Relaxed surfaces of Ni2SiP (Pnma)

Miller indices refer to the conventional cell with roughly a = 12.0 Å, b = 3.4 Å, c = 4.8 Å. A slab's termination, or an adsorbate's site, needn't be the most stable one. Unless it was free, the lattice is the bulk crystal's, which may come from another functional.

A (100) slab (8 Ni, 4 P and 4 Si atoms), relaxed in r2SCAN with the first 6 atoms held:
16
Lattice="3.4089 0 0 0 4.8138 0 0 0 24.9839" pbc="T T F"
Ni 2.557 2.371 10.951
Ni 2.557 4.787 11.244
P 0.852 3.459 11.972
P 2.557 1.355 13.012
Ni 0.852 0.026 13.74
Ni 0.852 2.442 14.033
P 2.557 1.299 7.207
Ni 0.852 0.041 7.978
Ni 0.852 2.391 8.211
Si 2.557 3.75 9.016
Si 0.852 1.003 10.022
Si 2.557 3.81 14.962
Si 0.852 1.064 15.968
Ni 2.557 2.423 16.773
Ni 2.557 4.773 17.006
P 0.852 3.515 17.777

A (100) slab with Cl added as an adsorbate (1 Cl, 16 Ni, 8 P and 8 Si atoms), relaxed in r2SCAN with the first 22 atoms held:
33
Lattice="3.4089 4.8138 0 -3.4089 4.8138 0 0 0 24.9839" pbc="T T F"
P -0.852 1.299 5.957
P -0.852 6.112 5.957
Ni -2.557 4.855 6.728
Ni 0.852 4.855 6.728
Ni 0.852 2.391 6.961
Ni 0.852 7.205 6.961
Si -0.852 3.75 7.766
Si 2.557 3.75 7.766
Si -2.557 5.817 8.772
Si 0.852 5.817 8.772
Ni -0.852 2.371 9.701
Ni -0.852 7.185 9.701
Ni -0.852 4.787 9.994
Ni 2.557 4.787 9.994
P 0.852 3.459 10.722
P 0.852 8.273 10.722
P -0.852 1.355 11.762
P -0.852 6.169 11.762
Ni -2.557 4.84 12.49
Ni 0.852 4.84 12.49
Ni 0.852 2.442 12.783
Ni 0.852 7.256 12.783
Si -0.867 3.766 13.764
Si 2.571 3.766 13.764
Si -2.557 5.832 14.593
Si 0.852 6.209 14.928
Ni -0.569 2.487 15.699
Ni -1.136 7.301 15.699
Ni -0.952 4.833 15.777
Ni 2.657 4.833 15.777
P 0.852 8.089 16.531
P 0.852 3.95 16.679
Cl 0.852 3.739 18.732

A (100) slab with Cl added as an adsorbate (1 Cl, 16 Ni, 8 P and 8 Si atoms), relaxed in r2SCAN with the first 22 atoms held:
33
Lattice="3.4089 4.8138 0 -3.4089 4.8138 0 0 0 24.9839" pbc="T T F"
P -0.852 1.299 5.957
P -0.852 6.112 5.957
Ni -2.557 4.855 6.728
Ni 0.852 4.855 6.728
Ni 0.852 2.391 6.961
Ni 0.852 7.205 6.961
Si -0.852 3.75 7.766
Si 2.557 3.75 7.766
Si -2.557 5.817 8.772
Si 0.852 5.817 8.772
Ni -0.852 2.371 9.701
Ni -0.852 7.185 9.701
Ni -0.852 4.787 9.994
Ni 2.557 4.787 9.994
P 0.852 3.459 10.722
P 0.852 8.273 10.722
P -0.852 1.355 11.762
P -0.852 6.169 11.762
Ni -2.557 4.84 12.49
Ni 0.852 4.84 12.49
Ni 0.852 2.442 12.783
Ni 0.852 7.256 12.783
Si -0.852 3.8 13.767
Si 2.557 3.764 13.763
Si -2.601 5.886 14.694
Si 0.897 5.886 14.694
Ni -0.852 2.442 15.62
Ni -0.852 7.224 15.588
Ni -0.852 4.825 15.789
Ni 2.557 4.768 15.799
P 0.854 3.565 16.562
P 0.851 8.378 16.562
Cl -0.852 6.013 17.736

A (100) slab (16 Ni, 8 P and 8 Si atoms), relaxed in r2SCAN with the first 22 atoms held:
32
Lattice="3.4089 4.8138 0 -3.4089 4.8138 0 0 0 24.9839" pbc="T T F"
P -0.852 1.299 5.957
P -0.852 6.112 5.957
Ni -2.557 4.855 6.728
Ni 0.852 4.855 6.728
Ni 0.852 2.391 6.961
Ni 0.852 7.205 6.961
Si -0.852 3.75 7.766
Si 2.557 3.75 7.766
Si -2.557 5.817 8.772
Si 0.852 5.817 8.772
Ni -0.852 2.371 9.701
Ni -0.852 7.185 9.701
Ni -0.852 4.787 9.994
Ni 2.557 4.787 9.994
P 0.852 3.459 10.722
P 0.852 8.273 10.722
P -0.852 1.355 11.762
P -0.852 6.169 11.762
Ni -2.557 4.84 12.49
Ni 0.852 4.84 12.49
Ni 0.852 2.442 12.783
Ni 0.852 7.256 12.783
Si -0.864 3.769 13.765
Si 2.568 3.769 13.765
Si -2.557 5.903 14.574
Si 0.852 6.178 15.002
Ni -0.544 2.523 15.699
Ni -1.16 7.337 15.699
Ni -1.061 4.835 15.807
Ni 2.766 4.835 15.807
P 0.852 4.112 16.591
P 0.852 8.062 16.584

A (100) slab with OH added as an adsorbate (1 H, 16 Ni, 1 O, 8 P and 8 Si atoms), relaxed in r2SCAN with the first 22 atoms held:
34
Lattice="3.4089 4.8138 0 -3.4089 4.8138 0 0 0 24.9839" pbc="T T F"
P -0.852 1.299 5.957
P -0.852 6.112 5.957
Ni -2.557 4.855 6.728
Ni 0.852 4.855 6.728
Ni 0.852 2.391 6.961
Ni 0.852 7.205 6.961
Si -0.852 3.75 7.766
Si 2.557 3.75 7.766
Si -2.557 5.817 8.772
Si 0.852 5.817 8.772
Ni -0.852 2.371 9.701
Ni -0.852 7.185 9.701
Ni -0.852 4.787 9.994
Ni 2.557 4.787 9.994
P 0.852 3.459 10.722
P 0.852 8.273 10.722
P -0.852 1.355 11.762
P -0.852 6.169 11.762
Ni -2.557 4.84 12.49
Ni 0.852 4.84 12.49
Ni 0.852 2.442 12.783
Ni 0.852 7.256 12.783
Si -0.848 3.781 13.736
Si 2.552 3.778 13.74
Si 0.848 5.853 14.564
Si 0.846 1.207 14.944
Ni -1.144 2.477 15.644
Ni -0.574 7.29 15.655
Ni -0.659 4.794 15.815
Ni 2.353 4.792 15.822
P 0.844 3.2 16.461
P -2.56 4.04 16.613
O 0.877 2.951 18.07
H -0.012 2.834 18.43

A (100) slab (16 Ni, 8 P and 8 Si atoms), relaxed in HSE06+D4 with the first 22 atoms held:
32
Lattice="3.4089 4.8138 0 -3.4089 4.8138 0 0 0 24.9839" pbc="T T F"
P -0.852 1.299 5.957
P -0.852 6.112 5.957
Ni -2.557 4.855 6.728
Ni 0.852 4.855 6.728
Ni 0.852 2.391 6.961
Ni 0.852 7.205 6.961
Si -0.852 3.75 7.766
Si 2.557 3.75 7.766
Si -2.557 5.817 8.772
Si 0.852 5.817 8.772
Ni -0.852 2.371 9.701
Ni -0.852 7.185 9.701
Ni -0.852 4.787 9.994
Ni 2.557 4.787 9.994
P 0.852 3.459 10.722
P 0.852 8.273 10.722
P -0.852 1.355 11.762
P -0.852 6.169 11.762
Ni -2.557 4.84 12.49
Ni 0.852 4.84 12.49
Ni 0.852 2.442 12.783
Ni 0.852 7.256 12.783
Si -0.868 3.78 13.684
Si 2.572 3.78 13.684
Si -2.557 5.843 14.508
Si 0.852 6.148 14.894
Ni -0.534 2.498 15.548
Ni -1.171 7.312 15.548
Ni -1.085 4.797 15.751
Ni 2.789 4.797 15.751
P 0.852 4.091 16.401
P 0.852 8.017 16.439

A (100) slab with Cl added as an adsorbate (1 Cl, 16 Ni, 8 P and 8 Si atoms), relaxed in HSE06+D4 with the first 22 atoms held:
33
Lattice="3.4089 4.8138 0 -3.4089 4.8138 0 0 0 24.9839" pbc="T T F"
P -0.852 1.299 5.957
P -0.852 6.112 5.957
Ni -2.557 4.855 6.728
Ni 0.852 4.855 6.728
Ni 0.852 2.391 6.961
Ni 0.852 7.205 6.961
Si -0.852 3.75 7.766
Si 2.557 3.75 7.766
Si -2.557 5.817 8.772
Si 0.852 5.817 8.772
Ni -0.852 2.371 9.701
Ni -0.852 7.185 9.701
Ni -0.852 4.787 9.994
Ni 2.557 4.787 9.994
P 0.852 3.459 10.722
P 0.852 8.273 10.722
P -0.852 1.355 11.762
P -0.852 6.169 11.762
Ni -2.557 4.84 12.49
Ni 0.852 4.84 12.49
Ni 0.852 2.442 12.783
Ni 0.852 7.256 12.783
Si -0.867 3.782 13.667
Si 2.572 3.782 13.667
Si -2.557 5.763 14.548
Si 0.852 6.141 14.831
Ni -0.583 2.45 15.521
Ni -1.121 7.264 15.521
Ni -0.926 4.795 15.698
Ni 2.63 4.795 15.698
P 0.852 8.062 16.356
P 0.852 3.822 16.519
Cl 0.852 3.6 18.552

A (100) slab with OH added as an adsorbate (1 H, 16 Ni, 1 O, 8 P and 8 Si atoms), relaxed in HSE06+D4 with the first 22 atoms held:
34
Lattice="3.4089 4.8138 0 -3.4089 4.8138 0 0 0 24.9839" pbc="T T F"
P -0.852 1.299 5.957
P -0.852 6.112 5.957
Ni -2.557 4.855 6.728
Ni 0.852 4.855 6.728
Ni 0.852 2.391 6.961
Ni 0.852 7.205 6.961
Si -0.852 3.75 7.766
Si 2.557 3.75 7.766
Si -2.557 5.817 8.772
Si 0.852 5.817 8.772
Ni -0.852 2.371 9.701
Ni -0.852 7.185 9.701
Ni -0.852 4.787 9.994
Ni 2.557 4.787 9.994
P 0.852 3.459 10.722
P 0.852 8.273 10.722
P -0.852 1.355 11.762
P -0.852 6.169 11.762
Ni -2.557 4.84 12.49
Ni 0.852 4.84 12.49
Ni 0.852 2.442 12.783
Ni 0.852 7.256 12.783
Si -0.848 3.791 13.647
Si 2.552 3.788 13.648
Si 0.844 5.804 14.513
Si -2.564 5.972 14.824
Ni -1.145 2.454 15.492
Ni -0.58 7.266 15.502
Ni -0.646 4.758 15.757
Ni 2.34 4.76 15.756
P 0.844 3.154 16.277
P -2.563 4.019 16.435
O 0.88 2.925 17.881
H -0.008 2.881 18.254
